Computed properties of Na4SrP2 (R-3m)

This crystal was modelled from Na4RaP2 (R-3m; itself a constructed crystal) by replacing Ra by Sr.

The geometry is from HSE06 (our DFT code, 540 eV cutoff) under symmetry constraints. Values from r2SCAN (our DFT code) and r2SCAN+SOC (our DFT code) follow a separate relaxation.

Computing times, on virtual CPUs of a shared AMD EPYC server
Method | k-points | One run
HSE06 (our DFT code) | 6×6×6 | 47 s on 6 CPUs
r2SCAN (our DFT code) | 6×6×6 | 45 s on 1 CPU
TASK (VASP) | 6×6×6 | not given
r2SCAN+SOC (our DFT code) | 6×6×6 | 51 s on 1 CPU
DD-r2SCANH (our DFT code) | 3×3×3 | 48 s on 1 CPU
One run is the wall time to compute the 7-atom cell from scratch, at fixed geometry with those k-points, plus any analysis of its bands, orbitals and charges, which differs between methods. One run of DD-r2SCANH (our DFT code) leaves out the run for its permittivity.

The formation energy's elemental references include orthorhombic P.

The crystal is trigonal (R-3m). Its primitive cell in extended XYZ format, in Å:
7
Lattice="0 4.8295 0 -4.1824 2.4147 0 1.3941 -2.4147 8.2378" pbc="T T T"
Na 0 0 3.418
Na -2.788 4.829 4.82
Na -1.394 2.415 1.921
Na -1.394 2.415 6.316
P 0 0 6.359
P -2.788 4.829 1.879
Sr 0 0 0

Property | HSE06 | r2SCAN | r2SCAN+SOC
Band gap (eV) | 1.49 | 1.39 | 1.40
Formation energy (eV/atom) | −0.568 | −0.651 | −0.651
Volume per atom (Å³) | 23.77 | 23.81 | 23.77
Harmonic-mean electron mass (m_e) | n/a | 0.161 | 0.162
Harmonic-mean hole mass (m_e) | n/a | 0.71 | 0.72

In HSE06 the gap is nearly direct. TASK in the program VASP disagrees on the band gap, giving 2.65 eV. All-electron PBEsol in the program FLEUR disagrees on the band gap, giving 0.80 eV.

At 0 K, HSE06 finds no imaginary vibration at the zone centre, though the machine-learned potential PET-MAD-S 1.6 finds it unstable, with imaginary vibration in a supercell of 56 atoms (down to 40i cm⁻¹).